Relaxed surfaces of Ti6Ni16Si7 (Fm-3m)

Miller indices refer to the conventional cell with roughly a = 11.1 Å. A slab's termination, or an adsorbate's site, needn't be the most stable one. Unless it was free, the lattice is the bulk crystal's, which may come from another functional.

A (311) slab (64 Ni, 28 Si and 24 Ti atoms), relaxed in PBEsol with the first 53 atoms held:
116
Lattice="7.8206 0 0 -3.9103 12.969 0 0 0 29.1457" pbc="T T F"
Ni 1.843 0.556 11.727
Ni 5.978 0.556 11.727
Ni 3.91 1.972 11.806
Ni 0 6.301 11.792
Ti -1.58 10.861 11.912
Ti 1.58 10.861 11.912
Ni 0 2.223 12.513
Ti 3.91 4.49 12.552
Si 0 0 12.906
Si 3.91 0 12.906
Ni 1.314 4.32 12.913
Ni 6.506 4.32 12.913
Si -1.955 6.484 12.906
Si 1.955 6.484 12.906
Ni -2.596 8.649 12.898
Ni 2.596 8.649 12.898
Ti 0 8.479 13.259
Ni 3.91 10.746 13.298
Ti 2.331 2.108 13.899
Ti 5.49 2.108 13.899
Ni 3.91 6.668 14.019
Ni 0 10.997 14.005
Ni -2.067 12.413 14.084
Ni 2.067 12.413 14.084
Ni 0 5.963 14.276
Si 0 3.537 14.573
Si -1.955 10.021 14.573
Si 1.955 10.021 14.573
Ni 0 1.111 14.87
Ni 3.91 0.406 15.126
Ni -1.843 7.63 15.062
Ni 1.843 7.63 15.062
Ni 3.91 9.046 15.14
Ti 2.331 4.966 15.246
Ti 5.49 4.966 15.246
Ni 0 9.297 15.847
Ti 3.91 11.564 15.887
Si 1.955 0.589 16.24
Si 5.865 0.589 16.24
Ni 1.314 2.754 16.233
Ni 6.506 2.754 16.233
Si 0 7.074 16.24
Si 3.91 7.074 16.24
Ni -1.314 11.394 16.247
Ni 1.314 11.394 16.247
Ti 3.91 2.584 16.594
Ni 0 4.851 16.633
Ti -2.331 9.182 17.234
Ti 2.331 9.182 17.234
Ni 3.91 5.102 17.34
Ni 0 0.773 17.354
Ni -1.843 6.518 17.419
Ni 1.843 6.518 17.419
Ni 0 5.404 7.535
Ni -1.942 6.641 8.578
Ni 1.942 6.641 8.578
Ni 0 8.171 8.66
Ti 1.678 3.97 8.773
Ti 6.143 3.97 8.773
Si 3.91 5.787 9.29
Ni 3.91 8.119 9.313
Ni 2.558 1.63 9.512
Ni 5.262 1.63 9.512
Ni -2.458 10.112 9.515
Ni 2.458 10.112 9.515
Ti 0 10.467 9.51
Si 0 6.016 9.621
Si -2.024 12.399 9.592
Si 2.024 12.399 9.592
Ti 0 1.383 10.049
Ni 3.91 3.641 9.98
Ni 0 3.956 10.64
Ti -1.592 8.041 10.617
Ti 1.592 8.041 10.617
Ni 0 12.645 10.613
Ni 2.125 5.344 10.77
Ni 5.696 5.344 10.77
Ni 3.91 11.83 10.866
Si 3.91 9.461 11.213
Si 1.955 2.93 11.26
Si 5.865 2.93 11.26
Ni 3.91 6.948 11.525
Ni 3.91 0.069 17.629
Si 1.958 4.128 17.882
Si 5.863 4.128 17.882
Si 0 10.594 17.94
Ni 0 8.142 18.3
Ni 2.095 1.74 18.377
Ni 5.725 1.74 18.377
Ni 3.91 7.498 18.429
Ni 0 3.13 18.49
Ti -2.319 12.065 18.513
Ti 2.319 12.065 18.513
Ni 3.91 3.428 19.121
Ti 0 5.671 19.056
Si 0 1.118 19.56
Si 3.91 1.167 19.632
Ni 2.495 5.469 19.639
Ni 5.325 5.469 19.639
Si -1.968 7.667 19.59
Si 1.968 7.667 19.59
Ni -1.32 9.78 19.617
Ni 1.32 9.78 19.617
Ti 3.91 9.685 19.882
Ni 0 11.884 19.998
Ti 1.668 3.155 20.462
Ti 6.152 3.155 20.462
Ni 2.022 0.615 20.706
Ni 5.799 0.615 20.706
Ni 3.91 7.05 20.784
Ni 3.91 12.173 20.77
Si -1.94 11.291 21.072
Si 1.94 11.291 21.072
Si 3.91 4.661 21.214
Ni 3.91 2.436 21.473
Ni 0 1.734 21.667
